Relaxed structures from a DFT study of the gas-phase reaction MoOF4 + SiCl(OSiH3)3 → Mo(OSi(OSiH3)3)ClF4; second reactant: a molecular model of a chloride, surface modeled: silica

They can include metastable forms and fragments. Learned potentials proposed many of the starting structures.

A free molecule (1 Cl, 4 F, 9 H, 1 Mo, 4 O and 4 Si atoms, singlet), relaxed in ωB97X-D3(BJ):
23
pbc="F F F"
Mo -2.194 1.253 -0.674
Cl -0.436 1.557 -2.143
F -3.655 1.1 0.417
F -2.922 2.702 -1.538
F -3.061 0.145 -1.842
F -1.497 2.443 0.533
O -1.242 -0.076 0.052
Si 0.299 -0.681 0.386
O 0.801 -1.438 -0.926
Si 0.522 -1.795 -2.514
H 0.905 -3.212 -2.717
H 1.36 -0.917 -3.363
H -0.916 -1.605 -2.818
O 1.203 0.576 0.791
Si 2.189 1.756 0.178
H 3.31 1.92 1.133
H 2.708 1.326 -1.143
H 1.428 3.018 0.059
O 0.123 -1.683 1.623
Si 0.245 -1.608 3.271
H 1.667 -1.436 3.653
H -0.283 -2.881 3.81
H -0.555 -0.463 3.772
